Relaxed structures from a DFT study of one Mo atom on free-standing monolayer 1H-WSe2 with O in place of one Se of the upper face

They can include metastable forms and reference structures, such as a clean host or a free molecule. Learned potentials proposed many of the starting structures, and made any amorphous part.

A slab (MoOSe53W27, net moment 4 μB), relaxed in r2SCAN+rVV10:
82
Lattice="14.8463 8.5715 0 -14.8463 8.5715 0 0 0 17" pbc="T T F"
Se -0.012 17.133 5.935
Se -1.676 2.846 6.129
Se 1.651 2.846 6.13
Se -11.559 8.579 6.136
Se 11.534 8.579 6.136
Se -1.652 14.273 6.139
Se 1.627 14.273 6.139
Se 4.945 2.856 6.174
Se -6.613 5.712 6.191
Se -3.315 5.705 6.183
Se -0.012 5.713 6.163
Se 3.29 5.705 6.183
Se 6.588 5.712 6.191
Se 9.883 5.709 6.17
Se -8.262 8.57 6.185
Se -4.962 8.566 6.196
Se -1.665 8.564 6.188
Se 1.64 8.564 6.188
Se 4.937 8.566 6.196
Se 8.237 8.57 6.185
Se -6.607 11.424 6.192
Se -3.307 11.422 6.184
Se -0.012 11.413 6.173
Se 3.282 11.422 6.184
Se 6.582 11.424 6.192
Se 9.876 11.427 6.174
Se 4.938 14.281 6.17
W 1.539 0.895 7.727
W 13.282 9.467 7.727
W -0.012 15.339 7.731
W -3.305 3.782 7.831
W -0.012 3.78 7.798
W 3.28 3.782 7.831
W -1.659 6.649 7.844
W 1.634 6.649 7.844
W -8.272 6.666 7.849
W 8.247 6.666 7.849
W 11.556 6.675 7.809
W -9.931 9.524 7.832
W -0.012 9.516 7.85
W 9.906 9.524 7.832
W -4.951 12.385 7.848
W -1.647 12.39 7.83
W 1.622 12.39 7.83
W 4.926 12.385 7.848
W 3.265 15.246 7.809
W 6.586 3.804 7.853
W -4.959 6.657 7.857
W 4.934 6.656 7.857
W -6.616 9.519 7.858
W -3.309 9.521 7.857
W 3.284 9.521 7.857
W 6.591 9.519 7.858
W 8.236 12.376 7.853
O 14.834 8.575 8.799
Se -1.617 2.761 9.457
Se 1.592 2.761 9.457
Se 4.921 2.844 9.508
Se -6.618 5.711 9.518
Se -3.3 5.681 9.509
Se -0.012 5.667 9.494
Se 3.275 5.681 9.509
Se 6.594 5.711 9.518
Se 9.918 5.729 9.501
Se -11.668 8.579 9.464
Se -8.289 8.572 9.513
Se -4.961 8.565 9.522
Se -1.659 8.556 9.515
Se 1.634 8.556 9.515
Se 4.936 8.565 9.522
Se 8.265 8.572 9.513
Se 11.643 8.579 9.464
Se -6.604 11.43 9.517
Se -3.293 11.445 9.512
Se -0.012 11.437 9.507
Se 3.268 11.445 9.512
Se 6.579 11.43 9.517
Se 9.901 11.415 9.508
Se 4.904 14.301 9.501
Se -1.611 14.369 9.48
Se 1.586 14.369 9.48
Mo -0.014 16.312 11.065

A slab (MoOSe53W27, net moment 2 μB), relaxed in r2SCAN+rVV10:
82
Lattice="14.8463 8.5715 0 -14.8463 8.5715 0 0 0 17" pbc="T T F"
Se 14.528 8.438 6.332
Se 11.239 8.472 6.513
Se -1.638 2.9 6.643
Se 1.731 3.093 6.605
Se -1.726 14.193 6.642
Se -4.977 2.882 6.733
Se 0.027 5.935 6.68
Se -5.066 14.207 6.725
Se 6.532 5.69 6.827
Se -3.272 5.753 6.769
Se 3.319 5.784 6.829
Se -4.94 8.572 6.824
Se 4.905 8.616 6.846
Se 8.124 8.559 6.765
Se -1.626 8.652 6.819
Se 1.68 8.678 6.849
Se -6.635 11.387 6.829
Se -3.313 11.415 6.79
Se 6.591 11.446 6.842
Se 0.064 11.505 6.842
Se -9.819 5.725 6.876
Se -6.575 5.734 6.856
Se -8.279 8.557 6.939
Se -9.891 11.357 6.896
Se 3.298 11.518 6.899
Se 1.758 14.401 6.905
Se -11.685 8.617 7.277
Mo 0.382 1.573 8.035
W 12.886 9.277 8.125
W 0.112 4.108 8.331
W 11.458 6.636 8.313
W -0.195 15.301 8.29
W -3.272 3.792 8.357
W -1.612 6.709 8.446
W 8.209 6.656 8.435
W 9.84 9.501 8.364
W -4.97 12.364 8.45
W -1.666 12.417 8.437
W -6.555 3.793 8.478
W 3.362 3.857 8.473
W -4.885 6.666 8.486
W 1.644 6.745 8.481
W 4.929 6.709 8.512
W -6.554 9.509 8.523
W -3.292 9.545 8.48
W 6.574 9.529 8.492
W 0.015 9.599 8.506
W 3.305 9.595 8.542
W -8.251 12.369 8.518
W 1.652 12.508 8.536
W -8.186 6.63 8.587
W 5 12.4 8.555
W -11.284 6.6 8.693
W -9.831 9.53 8.688
W -13.126 8.538 9.294
O 14.494 8.497 9.336
Se -1.479 2.674 9.794
Se 1.645 2.738 10.018
Se 11.481 8.51 10.016
Se -1.719 14.369 10.04
Se -4.856 2.811 10.068
Se -3.217 5.643 10.093
Se 9.885 5.718 10.069
Se -1.639 8.604 10.14
Se 8.253 8.562 10.099
Se -3.295 11.466 10.124
Se 4.957 2.933 10.231
Se -6.479 5.672 10.18
Se 3.275 5.743 10.16
Se 6.603 5.737 10.151
Se 0.012 5.787 10.164
Se -4.883 8.559 10.169
Se 1.646 8.633 10.18
Se 4.947 8.603 10.192
Se -6.571 11.437 10.166
Se 6.671 11.401 10.176
Se -0.02 11.529 10.158
Se 3.286 11.512 10.209
Se 1.54 14.581 10.185
Se -8.097 8.556 10.252
Se 5.135 14.176 10.335
Se -11.109 8.43 10.668

A slab (MoOSe53W27, net moment 2 μB), relaxed in r2SCAN+rVV10:
82
Lattice="14.8463 8.5715 0 -14.8463 8.5715 0 0 0 17" pbc="T T F"
Se -0.463 16.603 6.465
Se 1.911 3.522 6.601
Se -1.52 2.764 6.806
Se 0.027 5.945 6.91
Se 11.384 8.476 6.899
Mo 0.764 1.468 7.038
Se 5.027 2.903 7.034
Se -6.614 5.727 7.05
Se -3.273 5.711 6.99
Se 9.91 11.419 6.992
Se -1.757 14.069 7.009
Se 1.652 14.227 7.032
Se 6.619 5.749 7.103
Se -9.953 5.763 7.095
Se 3.43 5.921 7.06
Se -8.282 8.592 7.077
Se -4.953 8.56 7.063
Se -1.649 8.618 7.066
Se 4.983 8.642 7.114
Se 8.22 8.576 7.074
Se 1.693 8.66 7.084
Se -6.588 11.415 7.083
Se -3.328 11.374 7.087
Se 0.008 11.409 7.095
Se 3.314 11.45 7.102
Se 6.6 11.456 7.077
Se -5.003 14.227 7.056
Se -11.785 8.755 7.214
W 0.147 3.985 8.417
W 13.185 9.246 8.405
W -3.207 3.749 8.587
W 3.431 3.949 8.647
W -0.104 15.123 8.575
W -6.56 3.814 8.701
W -4.924 6.638 8.694
W -8.268 6.684 8.732
W -1.622 6.671 8.667
W 1.675 6.731 8.698
W -6.598 9.508 8.738
W 9.931 9.515 8.674
W -9.91 9.611 8.734
W -8.217 12.397 8.75
W -3.325 15.195 8.659
W 8.27 6.676 8.752
W 5.005 6.752 8.789
W -3.312 9.495 8.751
W 0.011 9.528 8.758
W 3.327 9.569 8.784
W 6.627 9.571 8.767
W -1.679 12.307 8.761
W -4.951 12.354 8.757
W 1.646 12.386 8.759
W 4.958 12.412 8.753
W 3.212 15.274 8.759
W -13.436 9.232 9.095
O -0.212 16.894 9.616
Se -1.438 2.689 10.042
Se 1.669 2.901 10.197
Se -4.825 2.863 10.307
Se -3.234 5.612 10.298
Se 0.026 5.671 10.301
Se 11.648 8.56 10.291
Se 4.948 2.923 10.394
Se -6.576 5.712 10.368
Se 6.642 5.732 10.435
Se -9.933 5.752 10.399
Se 3.318 5.767 10.395
Se -4.952 8.512 10.397
Se -1.646 8.522 10.393
Se -8.267 8.589 10.392
Se 1.664 8.581 10.421
Se 8.315 8.606 10.397
Se -6.593 11.405 10.421
Se -3.319 11.383 10.439
Se 0.003 11.416 10.434
Se 3.312 11.479 10.438
Se 6.65 11.484 10.41
Se -4.921 14.284 10.398
Se -1.673 14.274 10.354
Se 1.541 14.334 10.381
Se -11.464 8.559 10.535
Se 4.991 8.638 10.461

A slab (MoOSe53W27, net moment 2 μB), relaxed in r2SCAN+rVV10:
82
Lattice="14.8463 8.5715 0 -14.8463 8.5715 0 0 0 17" pbc="T T F"
Se 11.452 8.252 5.723
Se -14.835 8.573 7.645
W 11.625 9.295 7.743
Se -1.66 2.809 7.78
Se 1.682 2.83 7.823
Se -9.866 5.706 7.809
Se -6.568 5.686 7.829
Se -3.272 5.705 7.825
Se 0.029 5.694 7.829
Se 3.326 5.707 7.848
Se 9.944 5.814 7.833
Se -11.521 8.585 7.791
Se -8.219 8.583 7.82
Se -4.922 8.582 7.821
Se -1.625 8.578 7.823
Se 1.673 8.576 7.838
Se -9.87 11.438 7.833
Se 3.323 11.427 7.835
Se 9.971 11.363 7.77
Se -6.564 11.465 7.829
Se -3.272 11.47 7.814
Se 0.015 11.455 7.814
Se 1.669 14.285 7.782
Se -1.649 14.376 7.786
Se 6.622 5.729 7.862
Se 4.974 8.568 7.872
Se 8.254 8.57 7.894
Se 6.619 11.399 7.859
W 11.594 6.868 9.437
W -13.238 9.445 9.427
W 0.046 15.339 9.402
W -3.275 3.78 9.49
W 0.015 3.768 9.492
W 3.314 3.787 9.502
W -11.53 6.677 9.454
W -8.226 6.669 9.478
W -4.921 6.663 9.482
W -1.622 6.657 9.485
W 1.668 6.66 9.5
W 4.959 6.658 9.53
W 8.272 6.679 9.534
W -9.884 9.526 9.482
W -6.57 9.542 9.485
W -3.272 9.55 9.481
W 0.016 9.544 9.487
W 3.31 9.531 9.514
W 8.29 12.345 9.506
W -8.224 12.384 9.505
W -4.904 12.43 9.485
W -1.624 12.444 9.468
W 1.664 12.407 9.477
W 4.969 12.389 9.499
Mo -1.419 0.933 9.578
W 6.61 9.518 9.559
W 9.851 9.528 9.615
O 0.128 17.065 10.491
Se 1.642 2.765 11.138
Se -9.89 5.738 11.141
Se -6.579 5.709 11.142
Se -3.272 5.704 11.144
Se 10.003 5.784 11.131
Se -11.578 8.566 11.128
Se -8.227 8.577 11.144
Se -4.919 8.583 11.143
Se -1.631 8.58 11.145
Se -3.256 11.476 11.138
Se 0.008 11.474 11.139
Se -1.601 14.42 11.086
Se 1.636 14.353 11.116
Se -4.917 2.887 11.21
Se -1.6 2.856 11.194
Se 0.024 5.686 11.151
Se 3.298 5.689 11.178
Se 6.62 5.699 11.187
Se 1.648 8.578 11.164
Se 4.936 8.567 11.198
Se 11.65 8.641 11.21
Se -9.879 11.414 11.163
Se -6.549 11.452 11.153
Se 3.302 11.458 11.163
Se 6.62 11.452 11.182
Se 8.214 8.521 11.278

A slab (MoOSe53W27, net moment 2 μB), relaxed in r2SCAN+rVV10:
82
Lattice="14.8463 8.5715 0 -14.8463 8.5715 0 0 0 17" pbc="T T F"
Se 11.325 8.437 6.455
Se 0.077 17.072 6.622
Se -4.943 2.912 6.75
Se -1.679 3.097 6.703
Se 1.697 14.226 6.74
Se -1.588 14.254 6.707
Se -6.608 5.728 6.762
Se 6.557 5.692 6.817
Se -3.318 5.789 6.814
Se 1.649 8.541 6.824
Se 4.933 8.516 6.808
Se -11.509 8.554 6.759
Se -8.263 8.586 6.803
Se -4.968 8.62 6.78
Se -1.656 8.588 6.8
Se 8.216 8.567 6.759
Se -6.645 11.443 6.8
Se -3.31 11.44 6.774
Se 0.007 11.401 6.77
Se 3.318 11.379 6.765
Se 6.599 11.396 6.761
Se -4.976 14.25 6.751
Se 4.975 14.254 6.756
Se 4.87 2.855 6.863
Se 3.255 5.634 6.877
Se -0.004 5.726 6.871
Se 1.505 2.765 7.017
W 13.052 9.546 7.881
W 9.948 9.543 8.342
W -3.245 15.246 8.322
W -8.25 6.654 8.439
W -4.991 6.723 8.441
W 8.252 6.665 8.431
W 6.594 9.507 8.446
W 1.677 12.343 8.424
W -4.958 12.384 8.444
W -1.638 12.396 8.42
W 4.96 12.35 8.428
W 8.237 12.38 8.42
W 0.076 15.218 8.385
W 3.338 15.204 8.425
W 6.568 3.8 8.496
W -3.328 3.883 8.482
W 4.927 6.634 8.503
W -1.659 6.724 8.5
W 1.643 6.669 8.525
W -13.147 9.237 8.539
W -9.914 9.5 8.491
W -6.611 9.546 8.462
W -0.006 9.531 8.466
W 3.309 9.507 8.467
W -3.308 9.556 8.454
W 3.231 3.746 8.559
W -0.165 3.917 8.654
O 0.435 16.752 9.701
Mo -0.655 1.288 9.862
Se 11.796 8.659 9.901
Se -1.602 14.349 10.041
Se -6.611 5.705 10.102
Se 6.622 5.721 10.142
Se -3.382 5.82 10.122
Se 9.965 5.763 10.052
Se -8.236 8.55 10.125
Se -4.964 8.613 10.122
Se -1.671 8.634 10.147
Se 4.962 8.561 10.139
Se 8.323 8.589 10.06
Se -6.597 11.445 10.136
Se 3.316 11.419 10.111
Se 6.608 11.413 10.1
Se 9.882 11.409 10.072
Se -3.29 11.472 10.107
Se 0.002 11.453 10.101
Se 1.677 14.236 10.077
Se 4.966 14.242 10.099
Se 1.516 2.704 10.245
Se 3.279 5.681 10.195
Se -0.012 5.849 10.229
Se -11.475 8.455 10.194
Se 1.653 8.606 10.151
Se -9.917 11.393 10.181
Se -1.812 3.356 10.545

A slab (MoOSe53W27, net moment 2 μB), relaxed in r2SCAN+rVV10:
82
Lattice="14.8463 8.5715 0 -14.8463 8.5715 0 0 0 17" pbc="T T F"
Se 0.095 17.064 5.622
Se -1.702 2.788 5.881
Se -3.286 5.798 5.856
Se 11.546 8.53 5.899
Se -11.524 8.553 5.917
Se 9.871 11.37 5.923
Se -1.647 14.237 5.904
Se 1.68 14.207 5.891
Se 4.971 14.23 5.95
Se 1.586 2.821 5.973
Se -0.011 5.625 5.99
Se -6.602 5.674 5.959
Se 3.286 5.656 6.025
Se 6.595 5.688 6.028
Se 1.658 8.506 6.005
Se 4.961 8.52 6.029
Se 8.27 8.538 6.019
Se -8.251 8.552 5.974
Se -4.959 8.587 5.963
Se -1.634 8.562 5.968
Se -9.922 11.411 6.003
Se -6.613 11.422 6.002
Se -3.302 11.415 5.971
Se 0.013 11.38 5.962
Se 3.32 11.363 5.986
Se 6.62 11.386 6.004
Se -4.941 14.262 5.99
Mo 13.35 9.336 7.434
W -3.348 3.873 7.489
W -13.293 9.398 7.506
W 0.033 15.28 7.465
W -0.16 3.673 7.642
W -6.548 3.78 7.637
W -8.25 6.635 7.627
W -1.656 6.637 7.609
W -4.946 6.659 7.593
W -9.919 9.49 7.635
W -6.607 9.505 7.648
W -3.292 9.513 7.632
W 0.009 9.492 7.646
W 9.971 9.495 7.647
W 4.958 12.348 7.648
W -1.628 12.366 7.616
W 1.656 12.351 7.616
W -3.242 15.245 7.596
W 3.297 15.205 7.573
W 3.241 3.733 7.665
W 1.622 6.595 7.669
W 4.938 6.616 7.695
W 8.273 6.639 7.679
W 3.3 9.478 7.675
W 6.624 9.492 7.683
W -8.265 12.349 7.68
W -4.936 12.362 7.657
O 0.04 17.037 8.492
Se -3.3 5.698 9.248
Se -11.646 8.53 9.239
Se -1.551 14.337 9.227
Se 1.61 14.323 9.221
W -2.208 2.433 9.324
Se 1.484 2.676 9.261
Se -0.072 5.587 9.295
Se 3.255 5.632 9.342
Se -6.578 5.702 9.283
Se 6.609 5.679 9.349
Se -8.269 8.536 9.302
Se -4.942 8.544 9.29
Se -1.649 8.534 9.293
Se 1.632 8.514 9.329
Se 4.955 8.537 9.347
Se 8.306 8.552 9.33
Se 11.706 8.603 9.34
Se -9.944 11.37 9.327
Se -6.593 11.401 9.326
Se -3.267 11.419 9.304
Se 0.011 11.416 9.293
Se 3.292 11.413 9.312
Se 6.633 11.419 9.318
Se -4.876 14.284 9.306
Se 4.926 14.274 9.283
Se -4.827 2.811 9.351
Se -1.37 2.937 11.378

A slab (MoOSe53W27, net moment 2 μB), relaxed in r2SCAN+rVV10:
82
Lattice="14.8463 8.5715 0 -14.8463 8.5715 0 0 0 17" pbc="T T F"
Se -14.526 8.385 6.43
Se 1.784 14.15 6.796
Se -1.641 14.214 6.829
Se -9.802 5.66 6.938
Se -3.307 5.926 6.946
Se -11.423 8.552 6.86
Se 0.038 11.397 6.915
Se -1.622 2.886 7.043
Se 1.603 2.856 6.973
Se 4.925 2.856 6.983
Se -6.553 5.694 7.035
Se -0.022 5.743 7.048
Se 3.279 5.682 7.022
Se 6.563 5.692 7.023
Se 9.856 5.701 6.979
Se 4.952 8.534 7.038
Se 8.156 8.508 6.979
Se 11.475 8.513 6.955
Se -8.217 8.568 6.968
Se -4.971 8.642 7
Se -1.634 8.632 6.985
Se 1.669 8.552 6.986
Se -3.319 11.44 6.952
Se 3.373 11.364 6.952
Se 6.675 11.386 7.045
Se -6.631 11.45 6.981
Se -4.842 2.834 7.241
W 13.625 9.06 8.209
W -13.201 9.352 8.426
W 0.133 15.176 8.364
W 3.34 15.201 8.521
W -8.226 6.674 8.646
W -9.887 9.504 8.617
W -3.291 9.584 8.649
W 0.031 9.556 8.634
W 4.978 12.349 8.642
W -4.964 12.383 8.64
W -1.608 12.385 8.563
W 1.702 12.354 8.566
W -3.248 15.179 8.568
W 3.256 3.744 8.659
W -0.02 3.842 8.719
W 4.92 6.625 8.698
W 8.203 6.646 8.7
W 1.649 6.679 8.68
W -4.958 6.776 8.698
W -1.67 6.783 8.698
W 3.298 9.509 8.665
W 6.591 9.479 8.727
W -6.626 9.57 8.657
W -8.281 12.357 8.669
W -6.609 3.832 8.754
W -3.273 4.339 8.816
W 9.641 9.288 8.786
Mo -2.989 1.894 8.92
O 0.161 16.919 9.438
Se 1.57 2.648 10.246
Se -11.611 8.515 10.198
Se -1.497 14.332 10.161
Se 1.664 14.308 10.172
Se 3.259 5.646 10.343
Se 0.007 5.782 10.349
Se -8.271 8.577 10.315
Se 1.646 8.593 10.334
Se -4.973 8.7 10.335
Se -1.618 8.697 10.334
Se -9.942 11.375 10.319
Se 3.3 11.44 10.299
Se -6.61 11.454 10.332
Se -3.256 11.499 10.284
Se 0.038 11.479 10.257
Se -4.895 14.278 10.29
Se 4.93 14.29 10.264
Se -4.953 2.907 10.433
Se 6.562 5.656 10.358
Se -6.616 5.773 10.365
Se 11.656 8.445 10.355
Se 4.898 8.54 10.36
Se 6.575 11.426 10.373
Se -3.34 6.064 10.521
Se 8.111 8.453 10.51
Se -1.718 3.242 10.57

A slab (MoOSe53W27, net moment 2 μB), relaxed in r2SCAN+rVV10:
82
Lattice="14.8463 8.5715 0 -14.8463 8.5715 0 0 0 17" pbc="T T F"
Se -14.524 8.384 6.556
Se -1.66 3.256 6.751
Se 11.199 8.381 6.752
Se -11.436 8.567 6.93
Se 1.709 14.192 6.93
Se -4.997 2.885 6.972
Se 1.65 2.86 6.997
Se 4.95 2.87 7.028
Se -9.86 5.693 6.979
Se -6.599 5.742 7.004
Se 3.284 5.711 7.047
Se 6.565 5.703 7.045
Se -3.335 5.816 7.008
Se 0.023 5.784 7.038
Se 4.908 8.549 7.043
Se -8.218 8.584 7.017
Se -4.95 8.618 7.043
Se -1.657 8.606 7.044
Se 1.638 8.583 7.05
Se 8.143 8.552 7.009
Se -6.614 11.433 7.05
Se -3.304 11.443 7.048
Se -0.01 11.421 7.028
Se 3.304 11.396 7.017
Se 6.574 11.415 7.004
Se -4.998 14.231 7.039
Se -1.652 14.283 6.997
Mo -1.641 0.949 7.391
W -13.161 9.42 8.531
W 0.107 15.259 8.532
W -3.34 3.868 8.617
W -11.527 6.655 8.605
W 9.827 9.53 8.617
W -6.623 3.824 8.652
W -0.032 3.831 8.651
W 3.279 3.785 8.69
W 6.581 3.808 8.716
W -8.248 6.672 8.671
W -4.97 6.707 8.691
W -1.659 6.698 8.697
W 1.651 6.685 8.719
W 4.925 6.653 8.72
W 8.216 6.659 8.697
W 11.513 6.682 8.652
W -9.881 9.517 8.671
W -6.605 9.536 8.713
W -0.007 9.539 8.715
W 3.285 9.523 8.713
W 6.553 9.521 8.691
W -3.299 9.551 8.72
W -4.965 12.371 8.72
W -1.639 12.41 8.69
W 1.664 12.369 8.671
W 4.944 12.378 8.671
W -1.331 0.77 9.555
O -14.519 8.382 9.681
Se 1.59 2.738 10.272
Se -4.962 2.865 10.274
Se -9.914 5.724 10.318
Se -6.615 5.714 10.342
Se -3.33 5.731 10.333
Se -0.004 5.711 10.348
Se 9.899 5.72 10.349
Se -11.574 8.552 10.28
Se 8.219 8.59 10.334
Se 6.59 11.443 10.342
Se 1.654 14.318 10.279
Se -1.576 14.396 10.273
Se -1.708 3.027 10.444
Se 3.276 5.678 10.38
Se 6.584 5.712 10.383
Se 11.372 8.538 10.444
Se -8.262 8.561 10.358
Se -4.955 8.591 10.38
Se -1.655 8.585 10.383
Se 1.638 8.585 10.389
Se 4.929 8.567 10.38
Se -9.925 11.407 10.361
Se -6.616 11.431 10.389
Se 3.301 11.445 10.358
Se -3.28 11.467 10.38
Se 0.005 11.463 10.361
